Relaxed point defects in Cu2ZnSiTe2Se2 (C2)

Each is one defect in a periodic cell, named by the atoms that it adds and removes. Nearby atoms may have rearranged, and its site needn't be the most stable one. Unless it was free, the lattice is the bulk crystal's, which may come from another functional.

Sb in place of one Te atom (Cu32SbSe32Si16Te31Zn16, charge -1), relaxed in r2SCAN:
128
Lattice="15.2917 0 -5.1377 5.02 11.5201 -10.3143 -5.02 11.5201 10.3143" pbc="T T T"
Si 19.044 11.672 -12.879
Se 17.189 12.918 -12.288
Cu 15.316 11.509 -11.729
Te 13.426 13.038 -10.977
Zn 17.797 8.568 -10.301
Zn 11.405 11.446 -10.314
Te 15.797 10.169 -9.624
Te 9.409 13.054 -9.637
Te 15.799 15.928 -9.625
Cu 13.905 8.634 -8.875
Cu 7.523 11.51 -8.882
Cu 13.92 14.394 -8.872
Se 5.63 12.898 -8.356
Se 12.023 10.042 -8.331
Se 12.046 15.803 -8.337
Si 10.153 8.787 -7.72
Si 10.162 14.57 -7.728
Si 16.536 17.429 -7.723
Se 14.68 7.165 -7.132
Se 8.289 10.049 -7.13
Se 14.682 12.921 -7.124
Se 8.279 15.791 -7.143
Se 14.669 18.689 -7.119
Cu 12.802 5.748 -6.566
Cu 6.401 8.636 -6.58
Cu 12.795 11.513 -6.574
Cu 6.388 14.392 -6.617
Cu 12.787 17.274 -6.571
Te 10.915 7.281 -5.819
Te 4.51 10.163 -5.83
Te 10.908 13.045 -5.829
Sb 4.611 15.907 -5.767
Te 10.885 18.788 -5.818
Zn 2.616 14.396 -5.202
Zn 8.849 17.199 -5.158
Zn 15.264 2.816 -5.122
Zn 8.908 5.682 -5.132
Zn 8.89 11.451 -5.136
Zn 15.288 14.323 -5.145
Zn 15.287 20.084 -5.145
Te 13.293 4.427 -4.465
Te 6.899 7.292 -4.478
Te 13.281 10.173 -4.472
Te 6.896 13.054 -4.491
Te 13.279 15.928 -4.469
Te 6.858 18.807 -4.461
Te 13.285 21.679 -4.477
Cu 11.419 2.88 -3.715
Cu 5.007 5.757 -3.723
Cu 11.396 8.636 -3.71
Cu 4.998 11.53 -3.721
Cu 11.385 14.393 -3.715
Cu 4.975 17.263 -3.711
Cu 11.392 20.151 -3.718
Se 9.526 4.275 -3.163
Se 3.123 7.162 -3.183
Se 9.515 10.037 -3.169
Se 3.108 12.924 -3.185
Se 9.503 15.802 -3.176
Se 3.108 18.691 -3.167
Se 9.525 21.573 -3.173
Si 7.652 3.028 -2.564
Si 1.254 5.904 -2.574
Si 7.645 8.789 -2.559
Si 1.267 11.67 -2.573
Si 7.631 14.546 -2.567
Si 14.033 17.426 -2.557
Si 7.653 20.314 -2.583
Se 5.782 4.287 -1.977
Se 12.174 7.17 -1.985
Se 5.774 10.048 -1.981
Se 12.167 12.925 -1.97
Se 5.782 15.81 -1.951
Se 12.167 18.684 -1.97
Se 5.781 21.569 -1.976
Cu 3.896 2.871 -1.428
Cu 10.308 5.753 -1.412
Cu 3.895 8.631 -1.422
Cu 10.284 11.509 -1.414
Cu 3.893 14.386 -1.431
Cu 10.282 17.269 -1.42
Cu 3.899 20.151 -1.421
Te 2.01 4.4 -0.672
Te 8.406 7.276 -0.665
Te 2.001 10.154 -0.669
Te 8.397 13.037 -0.664
Te 2.002 15.919 -0.676
Te 8.4 18.806 -0.669
Te 2.012 21.679 -0.674
Zn 6.396 5.687 0.008
Zn -0.005 8.545 0.009
Zn 12.769 8.529 -0.003
Zn 6.383 11.444 0.003
Zn 12.773 14.319 0.014
Zn 6.4 17.192 0.024
Te 4.388 7.283 0.678
Te 10.778 10.167 0.687
Te 4.377 13.047 0.678
Te 10.776 15.928 0.685
Te 4.388 18.807 0.68
Cu 2.483 5.759 1.441
Cu 8.882 8.634 1.443
Cu 2.491 11.508 1.439
Cu 8.883 14.391 1.444
Cu 2.492 17.271 1.433
Se 0.602 7.167 1.961
Se 6.999 10.042 1.983
Se 0.61 12.922 1.976
Se 7.004 15.793 2.001
Se 0.612 18.681 1.978
Si 5.132 8.782 2.591
Si -1.257 11.66 2.583
Si 11.521 11.663 2.602
Si 5.132 14.54 2.594
Si -1.222 5.854 2.666
Se 3.263 10.035 3.184
Se 9.661 12.928 3.192
Se 3.271 15.81 3.187
Cu 1.381 8.607 3.729
Cu 7.776 11.512 3.74
Cu 1.388 14.39 3.732
Te -0.503 10.153 4.483
Te 5.885 13.037 4.497
Te -0.503 15.919 4.485
Zn 3.877 11.439 5.157
Te 1.874 13.049 5.837
Cu -0.019 11.511 6.589
Se -1.901 12.92 7.131

Sb in place of one Te atom (Cu32SbSe32Si16Te31Zn16, charge +1), relaxed in r2SCAN:
128
Lattice="15.2917 0 -5.1377 5.02 11.5201 -10.3143 -5.02 11.5201 10.3143" pbc="T T T"
Si 19.035 11.684 -12.851
Se 17.179 12.948 -12.265
Cu 15.307 11.516 -11.738
Te 13.415 13.037 -10.987
Zn 17.79 8.561 -10.296
Zn 11.394 11.444 -10.312
Te 15.783 10.167 -9.63
Te 9.395 13.052 -9.638
Te 15.769 15.927 -9.626
Cu 13.891 8.638 -8.869
Cu 7.484 11.541 -8.869
Cu 13.898 14.381 -8.871
Se 12.012 10.041 -8.34
Se 5.615 12.942 -8.332
Se 12.037 15.799 -8.341
Si 16.539 5.911 -7.712
Si 10.139 8.795 -7.724
Si 10.173 14.55 -7.725
Si 16.519 17.415 -7.71
Se 14.666 7.164 -7.133
Se 8.277 10.059 -7.132
Se 14.671 12.914 -7.129
Se 8.307 15.793 -7.145
Se 14.672 18.696 -7.117
Cu 12.791 5.75 -6.561
Cu 6.4 8.638 -6.584
Cu 12.789 11.505 -6.576
Cu 6.412 14.407 -6.578
Cu 12.79 17.274 -6.58
Te 10.9 7.282 -5.827
Te 4.513 10.164 -5.825
Te 10.907 13.034 -5.823
Sb 4.586 15.904 -5.772
Te 10.909 18.801 -5.814
Zn 8.887 5.685 -5.158
Zn 8.894 17.185 -5.151
Zn 15.259 2.839 -5.132
Zn 15.276 8.557 -5.139
Zn 8.898 11.442 -5.129
Zn 15.281 14.315 -5.148
Zn 2.566 14.407 -5.14
Zn 15.28 20.084 -5.13
Te 6.885 7.292 -4.481
Te 13.271 10.165 -4.474
Te 6.89 13.037 -4.471
Te 13.281 15.928 -4.475
Te 6.872 18.788 -4.507
Te 13.28 21.701 -4.463
Te 13.269 4.43 -4.446
Cu 11.396 2.874 -3.712
Cu 4.998 5.756 -3.724
Cu 11.383 8.63 -3.714
Cu 4.987 11.516 -3.713
Cu 11.394 14.394 -3.717
Cu 5.002 17.282 -3.664
Cu 11.393 20.164 -3.714
Se 9.509 4.281 -3.18
Se 3.12 7.16 -3.182
Se 9.51 10.032 -3.166
Se 3.105 12.912 -3.184
Se 9.515 15.795 -3.172
Se 3.102 18.666 -3.208
Se 9.503 21.551 -3.177
Si 7.637 3.032 -2.57
Si 7.637 8.783 -2.559
Si 1.252 11.66 -2.57
Si 14.029 11.662 -2.561
Si 7.649 14.538 -2.565
Si 14.031 17.428 -2.561
Si 7.627 20.299 -2.568
Se 5.769 4.285 -1.98
Se 12.156 7.174 -1.978
Se 5.769 10.041 -1.976
Se 12.163 12.92 -1.974
Se 5.777 15.789 -1.957
Se 12.165 18.687 -1.971
Se 5.766 21.56 -1.99
Cu 3.88 20.138 -1.451
Cu 3.882 2.877 -1.428
Cu 10.29 5.746 -1.42
Cu 3.89 8.625 -1.42
Cu 10.286 11.503 -1.414
Cu 3.89 14.372 -1.43
Cu 10.284 17.273 -1.417
Te 2.003 4.41 -0.667
Te 8.4 7.273 -0.663
Te 1.999 10.151 -0.671
Te 8.4 13.035 -0.658
Te 2.004 15.912 -0.676
Te 8.395 18.797 -0.666
Te 2.008 21.682 -0.67
Zn 6.383 5.684 0.003
Zn 12.766 8.565 -0.014
Zn 6.38 11.438 0.002
Zn 12.771 14.325 0.002
Zn 6.389 17.204 0.038
Te 4.376 7.283 0.684
Te 10.769 10.164 0.693
Te 4.373 13.042 0.682
Te 10.768 15.931 0.688
Te 4.371 18.808 0.671
Cu 2.477 5.759 1.45
Cu 8.875 8.631 1.441
Cu 2.481 11.51 1.434
Cu 8.883 14.392 1.446
Cu 2.483 17.271 1.429
Se 0.602 7.175 1.951
Se 7.001 10.039 1.985
Se 0.606 12.918 1.97
Se 7.005 15.792 1.998
Se 0.612 18.681 1.977
Si 5.129 8.786 2.594
Si 11.52 11.676 2.6
Si 5.126 14.545 2.595
Si -1.237 5.895 2.653
Se 3.263 10.046 3.18
Se 9.657 12.933 3.2
Se 3.26 15.804 3.175
Cu 1.381 8.627 3.71
Cu 7.773 11.512 3.737
Cu 1.379 14.389 3.727
Te -0.504 10.158 4.479
Te 5.887 13.038 4.5
Te -0.502 15.923 4.48
Zn 3.867 11.444 5.159
Te 1.863 13.049 5.835
Cu -0.031 11.515 6.585
Se -1.903 12.928 7.124

Sb in place of one Te atom (Cu32SbSe32Si16Te31Zn16, atomic moments summing to 0.7 μB), relaxed in r2SCAN:
128
Lattice="15.2917 0 -5.1377 5.02 11.5201 -10.3143 -5.02 11.5201 10.3143" pbc="T T T"
Si 19.035 11.682 -12.854
Se 17.182 12.942 -12.266
Cu 15.309 11.513 -11.733
Te 13.414 13.036 -10.982
Zn 17.791 8.564 -10.298
Zn 11.398 11.444 -10.315
Te 15.791 10.168 -9.627
Te 9.401 13.051 -9.639
Te 15.775 15.926 -9.623
Cu 13.898 8.637 -8.87
Cu 7.493 11.531 -8.871
Cu 13.902 14.384 -8.868
Se 12.016 10.042 -8.335
Se 5.618 12.941 -8.332
Se 12.036 15.801 -8.336
Si 16.543 5.909 -7.712
Si 10.146 8.79 -7.727
Si 10.168 14.553 -7.73
Si 16.52 17.414 -7.715
Se 14.672 7.164 -7.132
Se 8.28 10.05 -7.132
Se 14.673 12.917 -7.124
Se 8.303 15.802 -7.146
Se 14.671 18.694 -7.119
Cu 12.795 5.75 -6.562
Cu 6.397 8.635 -6.58
Cu 12.79 11.508 -6.573
Cu 6.426 14.396 -6.577
Cu 12.792 17.271 -6.574
Te 10.906 7.283 -5.825
Te 4.508 10.163 -5.825
Te 10.908 13.042 -5.822
Sb 4.596 15.901 -5.779
Te 10.905 18.799 -5.816
Zn 8.893 5.682 -5.153
Zn 2.579 14.403 -5.157
Zn 8.893 17.192 -5.157
Zn 15.264 2.829 -5.142
Zn 15.282 8.56 -5.146
Zn 8.9 11.439 -5.141
Zn 15.282 14.318 -5.148
Zn 15.281 20.082 -5.137
Te 13.281 4.427 -4.451
Te 6.891 7.292 -4.48
Te 13.276 10.167 -4.474
Te 6.897 13.035 -4.468
Te 13.282 15.929 -4.471
Te 6.884 18.798 -4.499
Te 13.284 21.701 -4.465
Cu 11.404 2.878 -3.712
Cu 5.001 5.757 -3.723
Cu 11.387 8.634 -3.717
Cu 4.985 11.518 -3.712
Cu 11.393 14.394 -3.714
Cu 5.013 17.279 -3.663
Cu 11.395 20.161 -3.714
Se 9.514 4.281 -3.175
Se 3.12 7.163 -3.181
Se 9.512 10.037 -3.168
Se 3.099 12.915 -3.181
Se 9.514 15.801 -3.171
Se 3.105 18.667 -3.206
Se 9.508 21.559 -3.173
Si 7.643 3.03 -2.57
Si 7.639 8.789 -2.563
Si 1.253 11.663 -2.57
Si 14.03 11.662 -2.561
Si 7.653 14.539 -2.563
Si 14.031 17.426 -2.557
Si 7.637 20.303 -2.569
Se 5.774 4.286 -1.98
Se 12.16 7.176 -1.983
Se 5.771 10.045 -1.974
Se 12.165 12.922 -1.971
Se 12.167 18.687 -1.97
Se 5.77 21.562 -1.985
Se 5.78 15.784 -1.946
Cu 3.891 2.873 -1.428
Cu 10.295 5.748 -1.417
Cu 3.891 8.629 -1.421
Cu 10.286 11.506 -1.416
Cu 3.882 14.371 -1.425
Cu 10.286 17.271 -1.415
Cu 3.885 20.134 -1.447
Te 2.007 4.404 -0.67
Te 8.4 7.275 -0.668
Te 2.002 10.156 -0.67
Te 8.402 13.035 -0.657
Te 2.002 15.914 -0.676
Te 8.396 18.799 -0.666
Te 2.01 21.681 -0.673
Zn 6.387 5.684 0.002
Zn 12.766 8.561 -0.02
Zn 6.381 11.442 0.004
Zn 12.774 14.323 0.007
Zn 6.393 17.204 0.036
Te 4.383 7.285 0.681
Te 10.77 10.168 0.69
Te 4.376 13.041 0.682
Te 10.776 15.93 0.687
Te 4.377 18.805 0.674
Cu 2.479 5.764 1.442
Cu 8.876 8.631 1.44
Cu 2.484 11.509 1.438
Cu 8.885 14.394 1.446
Cu 2.485 17.27 1.431
Se 0.601 7.179 1.95
Se 7.001 10.042 1.984
Se 0.606 12.92 1.973
Se 7.003 15.792 2
Se 0.609 18.681 1.978
Si -1.235 5.893 2.648
Si 5.132 8.785 2.592
Si 11.522 11.671 2.597
Si 5.127 14.541 2.595
Se 3.266 10.042 3.181
Se 9.658 12.928 3.194
Se 3.262 15.804 3.177
Cu 1.38 8.624 3.712
Cu 7.772 11.512 3.74
Cu 1.381 14.387 3.729
Te -0.502 10.158 4.479
Te 5.887 13.039 4.501
Te -0.504 15.921 4.483
Zn 3.873 11.442 5.157
Te 1.87 13.047 5.833
Cu -0.024 11.514 6.586
Se -1.902 12.924 7.128

Cr in place of one Si atom (CrCu12Se12Si5Te12Zn6, charge +2, atomic moments summing to 1.8 μB), loosely relaxed in r2SCAN:
48
Lattice="-3.8809 8.6401 -5.1669 3.8809 8.6401 5.1669 5.02 0 -10.3143" pbc="T T T"
Se 1.849 10.093 -13.548
Cu 2.546 11.523 -11.778
Cu 2.518 5.726 -11.731
Te 0.621 7.239 -10.954
Zn 4.99 8.54 -10.319
Te 3.004 10.168 -9.652
Te 3.018 4.382 -9.642
Cu 1.118 8.61 -8.866
Se -0.748 10.045 -8.353
Se 5.635 7.155 -8.342
Se 5.63 12.926 -8.342
Cr 3.769 0.207 -7.728
Si 3.766 5.886 -7.735
Si 3.767 11.663 -7.735
Se 1.898 7.156 -7.126
Se 1.901 12.925 -7.129
Cu 0.007 5.772 -6.581
Cu 6.414 8.61 -6.601
Cu 0.022 11.512 -6.613
Te 4.513 4.383 -5.827
Te -1.888 7.292 -5.812
Te 4.528 10.168 -5.817
Zn 2.477 2.794 -5.16
Zn 2.545 8.539 -5.149
Zn 2.526 14.294 -5.127
Te 0.493 4.408 -4.488
Te 6.912 7.244 -4.51
Te 0.552 10.179 -4.51
Cu 5.017 5.727 -3.737
Cu -1.326 8.667 -3.729
Cu 4.984 11.521 -3.69
Se 3.138 7.145 -3.169
Se 3.123 12.933 -3.148
Si 1.256 0.145 -2.578
Si 1.256 5.893 -2.578
Si 1.256 11.659 -2.578
Se -0.624 7.146 -1.984
Se -0.611 12.932 -2.007
Se 5.684 10.093 -1.92
Cu 3.84 8.667 -1.425
Te 2.019 4.408 -0.668
Te 1.962 10.179 -0.646
Zn 0.037 2.793 0.005
Zn -0.015 14.296 -0.029
Te 4.401 7.291 0.657
Cu 2.505 5.771 1.426
Cu 2.489 11.512 1.459
Se 3.261 10.045 3.198

Cr in place of one Si atom (CrCu12Se12Si5Te12Zn6, atomic moments summing to 1.8 μB), loosely relaxed in r2SCAN:
48
Lattice="-3.8809 8.6401 -5.1669 3.8809 8.6401 5.1669 5.02 0 -10.3143" pbc="T T T"
Se 1.866 10.09 -13.551
Cu 2.547 11.516 -11.775
Cu 2.522 5.716 -11.716
Te 0.634 7.241 -10.972
Zn 4.966 8.543 -10.316
Zn 5.001 14.32 -10.323
Te 3.027 4.374 -9.632
Te 2.986 10.172 -9.642
Cu 1.118 8.592 -8.882
Se 5.628 7.153 -8.351
Se -0.752 10.037 -8.348
Se 5.63 12.922 -8.334
Cr 3.77 0.234 -7.727
Si 3.766 5.9 -7.735
Si 3.766 11.662 -7.735
Se 1.904 7.152 -7.118
Se 1.902 12.921 -7.136
Cu -0.001 5.761 -6.578
Cu 6.414 8.591 -6.585
Cu 0.02 11.514 -6.607
Te 4.503 4.375 -5.837
Te -1.882 7.295 -5.826
Te 4.546 10.173 -5.828
Zn 2.464 2.788 -5.159
Zn 2.568 8.543 -5.153
Zn 2.532 14.317 -5.147
Te 0.493 4.418 -4.477
Te 6.902 7.246 -4.491
Te 0.569 10.174 -4.513
Cu 5.013 5.718 -3.753
Cu -1.309 8.658 -3.748
Cu 4.985 11.515 -3.692
Se 3.146 7.15 -3.164
Se 3.117 12.936 -3.164
Si 1.256 0.155 -2.577
Si 1.256 5.909 -2.578
Si 1.256 11.668 -2.578
Se -0.634 7.151 -1.991
Se -0.605 12.936 -1.99
Se 5.666 10.087 -1.918
Cu 3.821 8.655 -1.405
Te 2.021 4.418 -0.679
Te 1.944 10.174 -0.642
Zn 0.049 2.789 0.002
Te 4.395 7.292 0.672
Cu 2.512 5.76 1.424
Cu 2.491 11.514 1.452
Se 3.263 10.036 3.192

Cr in place of one Si atom (CrCu12Se12Si5Te12Zn6, charge -2, atomic moments summing to 3.3 μB), loosely relaxed in r2SCAN:
48
Lattice="-3.8809 8.6401 -5.1669 3.8809 8.6401 5.1669 5.02 0 -10.3143" pbc="T T T"
Se 2.032 10.05 -13.581
Cu 2.553 11.487 -11.774
Cu 2.497 5.729 -11.675
Te 0.663 7.303 -10.918
Zn 4.88 8.541 -10.331
Zn 4.937 14.394 -10.326
Te 3.043 4.331 -9.626
Te 2.945 10.187 -9.603
Cu 1.115 8.581 -8.806
Se 5.592 7.138 -8.394
Se -0.763 10.057 -8.344
Se 5.621 12.969 -8.342
Cr 3.772 0.392 -7.725
Si 3.766 5.858 -7.735
Si 3.766 11.708 -7.734
Se 1.94 7.138 -7.076
Se 1.911 12.969 -7.128
Cu 6.417 8.58 -6.663
Cu 0.021 5.738 -6.592
Cu 0.046 11.528 -6.602
Te -1.866 7.278 -5.864
Te 4.588 10.187 -5.866
Te 4.488 4.332 -5.843
Zn 2.422 2.736 -5.224
Zn 2.652 8.542 -5.14
Zn 2.595 14.392 -5.143
Te 0.489 4.407 -4.473
Te 6.873 7.31 -4.545
Te 0.653 10.168 -4.531
Cu 5.037 5.732 -3.794
Cu -1.188 8.6 -3.804
Cu 4.979 11.487 -3.693
Se 3.147 7.125 -3.153
Se 3.113 12.93 -3.174
Si 1.256 0.168 -2.578
Si 1.256 5.898 -2.578
Si 1.255 11.673 -2.578
Se -0.635 7.123 -2.002
Se -0.601 12.929 -1.98
Se 5.503 10.048 -1.888
Cu 3.7 8.602 -1.351
Te 2.024 4.409 -0.68
Te 1.858 10.17 -0.624
Zn 0.092 2.738 0.069
Te 4.378 7.278 0.708
Cu 2.493 5.739 1.439
Cu 2.466 11.527 1.449
Se 3.275 10.056 3.19

Cr in place of one Si atom (CrCu12Se12Si5Te12Zn6, charge -4, atomic moments summing to 3.3 μB), loosely relaxed in r2SCAN:
48
Lattice="-3.8809 8.6401 -5.1669 3.8809 8.6401 5.1669 5.02 0 -10.3143" pbc="T T T"
Se 2.057 10.111 -13.542
Cu 2.526 5.685 -11.663
Cu 2.584 11.537 -11.734
Te 0.696 7.27 -10.953
Zn 4.932 8.533 -10.306
Zn 4.887 14.387 -10.294
Te 3.094 4.26 -9.659
Te 2.963 10.165 -9.609
Cu 1.097 8.577 -8.834
Se 5.684 7.182 -8.416
Se -0.787 10.047 -8.365
Se 5.62 12.946 -8.342
Cr 3.775 0.389 -7.724
Si 3.765 5.875 -7.736
Si 3.767 11.677 -7.732
Se 1.848 7.182 -7.052
Se 1.911 12.945 -7.129
Cu -0.029 5.766 -6.569
Cu 6.437 8.574 -6.63
Cu 0.032 11.499 -6.613
Te 4.57 10.163 -5.859
Te 4.437 4.262 -5.812
Te -1.923 7.28 -5.826
Zn 2.389 2.715 -5.245
Zn 2.6 8.533 -5.165
Zn 2.644 14.386 -5.177
Te 0.476 4.416 -4.462
Te 6.841 7.275 -4.506
Te 0.657 10.154 -4.544
Cu 5.007 5.687 -3.807
Cu -1.208 8.624 -3.78
Cu 4.948 11.538 -3.733
Se 3.145 7.134 -3.167
Se 3.119 12.993 -3.19
Si 1.256 0.141 -2.579
Si 1.257 5.918 -2.578
Si 1.256 11.705 -2.578
Se -0.632 7.132 -1.989
Se -0.608 12.992 -1.965
Se 5.481 10.108 -1.93
Cu 3.722 8.626 -1.375
Te 2.036 4.417 -0.694
Te 1.856 10.155 -0.611
Zn 0.123 2.715 0.088
Te 4.433 7.279 0.669
Cu 2.541 5.764 1.416
Cu 2.479 11.5 1.46
Se 3.298 10.046 3.21

Cr in place of one Si atom (CrCu12Se12Si5Te12Zn6, charge -3, atomic moments summing to 3.9 μB), loosely relaxed in r2SCAN:
48
Lattice="-3.8809 8.6401 -5.1669 3.8809 8.6401 5.1669 5.02 0 -10.3143" pbc="T T T"
Se 2.038 10.105 -13.55
Cu 2.579 11.531 -11.758
Cu 2.505 5.71 -11.664
Te 0.646 7.252 -10.937
Zn 4.883 8.542 -10.313
Zn 4.95 14.377 -10.316
Te 3.065 4.314 -9.628
Te 2.942 10.188 -9.611
Cu 1.105 8.565 -8.848
Se 5.595 7.141 -8.376
Se -0.771 10.052 -8.363
Se 5.639 12.952 -8.337
Cr 3.773 0.367 -7.724
Si 3.766 5.846 -7.735
Si 3.766 11.7 -7.734
Se 1.937 7.142 -7.093
Se 1.892 12.951 -7.132
Cu 0.012 5.752 -6.59
Cu 6.428 8.561 -6.619
Cu 0.028 11.507 -6.606
Te 4.592 10.187 -5.856
Te 4.466 4.315 -5.842
Te -1.866 7.294 -5.849
Zn 2.398 2.733 -5.251
Zn 2.651 8.541 -5.155
Zn 2.581 14.374 -5.152
Te 0.485 4.423 -4.466
Te 6.889 7.258 -4.524
Te 0.65 10.147 -4.543
Cu 5.029 5.712 -3.805
Cu -1.221 8.623 -3.777
Cu 4.954 11.53 -3.709
Se 3.155 7.138 -3.166
Se 3.088 12.952 -3.174
Si 1.256 0.165 -2.578
Si 1.256 5.928 -2.578
Si 1.256 11.663 -2.579
Se -0.643 7.138 -1.988
Se -0.575 12.953 -1.981
Se 5.498 10.103 -1.92
Cu 3.733 8.625 -1.378
Te 2.026 4.423 -0.69
Te 1.862 10.15 -0.613
Zn 0.114 2.732 0.094
Te 4.379 7.294 0.692
Cu 2.501 5.752 1.434
Cu 2.483 11.507 1.451
Se 3.282 10.05 3.207

Cr in place of one Si atom (CrCu12Se12Si5Te12Zn6, charge -1, atomic moments summing to 2.5 μB), loosely relaxed in r2SCAN:
48
Lattice="-3.8809 8.6401 -5.1669 3.8809 8.6401 5.1669 5.02 0 -10.3143" pbc="T T T"
Se 1.87 10.081 -13.536
Cu 2.554 11.511 -11.776
Cu 2.51 5.729 -11.696
Te 0.665 7.266 -10.854
Zn 4.944 8.546 -10.331
Zn 4.962 14.349 -10.332
Te 3.03 4.358 -9.632
Te 2.98 10.184 -9.627
Cu 1.149 8.61 -8.792
Se 5.608 7.136 -8.397
Se -0.752 10.048 -8.336
Se 5.623 12.955 -8.338
Cr 3.771 0.159 -7.724
Si 3.766 5.879 -7.736
Si 3.766 11.687 -7.734
Se 1.924 7.135 -7.072
Se 1.909 12.955 -7.132
Cu 6.385 8.608 -6.674
Cu -0.004 5.752 -6.579
Cu 0.037 11.527 -6.6
Te 4.503 4.361 -5.838
Te -1.884 7.293 -5.839
Te 4.551 10.182 -5.841
Zn 2.463 2.757 -5.188
Zn 2.585 8.546 -5.139
Zn 2.568 14.348 -5.139
Te 6.871 7.272 -4.605
Te 0.5 4.407 -4.477
Te 0.571 10.166 -4.511
Cu 5.024 5.732 -3.772
Cu -1.319 8.651 -3.758
Cu 4.978 11.51 -3.692
Se 3.148 7.146 -3.153
Se 3.113 12.93 -3.165
Si 1.256 0.165 -2.578
Si 1.256 5.904 -2.578
Si 1.256 11.666 -2.578
Se -0.635 7.146 -2.003
Se -0.601 12.929 -1.991
Se 5.664 10.08 -1.932
Cu 3.831 8.651 -1.396
Te 2.012 4.408 -0.679
Te 1.941 10.165 -0.644
Zn 0.052 2.756 0.033
Te 4.396 7.293 0.684
Cu 2.516 5.751 1.424
Cu 2.476 11.527 1.446
Se 3.264 10.047 3.181

Cr in place of one Si atom (CrCu12Se12Si5Te12Zn6, charge +1, atomic moments summing to 1 μB), loosely relaxed in r2SCAN:
48
Lattice="-3.8809 8.6401 -5.1669 3.8809 8.6401 5.1669 5.02 0 -10.3143" pbc="T T T"
Se 1.856 10.1 -13.559
Cu 2.552 11.514 -11.776
Cu 2.533 5.724 -11.73
Te 0.628 7.238 -10.963
Zn 4.997 8.556 -10.304
Te 3.025 4.381 -9.638
Te 3.004 10.177 -9.637
Cu 1.127 8.604 -8.877
Se -0.74 10.04 -8.35
Se 5.641 7.146 -8.34
Se 5.64 12.932 -8.344
Cr 3.778 0.221 -7.728
Si 3.773 5.891 -7.737
Si 3.776 11.674 -7.737
Se 1.908 7.148 -7.13
Se 1.909 12.927 -7.13
Cu 0.006 5.768 -6.578
Cu 6.423 8.606 -6.594
Cu 0.029 11.513 -6.614
Te 4.525 4.388 -5.833
Te -1.88 7.295 -5.819
Te 4.544 10.177 -5.836
Zn 2.489 2.805 -5.151
Zn 2.554 8.558 -5.166
Zn 2.533 14.299 -5.132
Te 0.501 4.414 -4.481
Te 6.92 7.249 -4.502
Te 0.559 10.184 -4.508
Cu 5.023 5.726 -3.739
Cu -1.319 8.666 -3.736
Cu 4.994 11.51 -3.696
Se 3.149 7.156 -3.178
Se 3.129 12.933 -3.154
Si 1.264 0.149 -2.579
Si 1.264 5.911 -2.582
Si 1.264 11.67 -2.58
Se -0.618 7.158 -1.98
Se -0.602 12.932 -2.005
Se 5.695 10.1 -1.913
Cu 3.849 8.661 -1.423
Te 2.03 4.419 -0.682
Te 1.971 10.18 -0.653
Zn 0.049 2.806 -0.007
Zn -0.015 14.307 -0.028
Te 4.408 7.294 0.66
Cu 2.521 5.767 1.418
Cu 2.496 11.511 1.454
Se 3.27 10.043 3.193
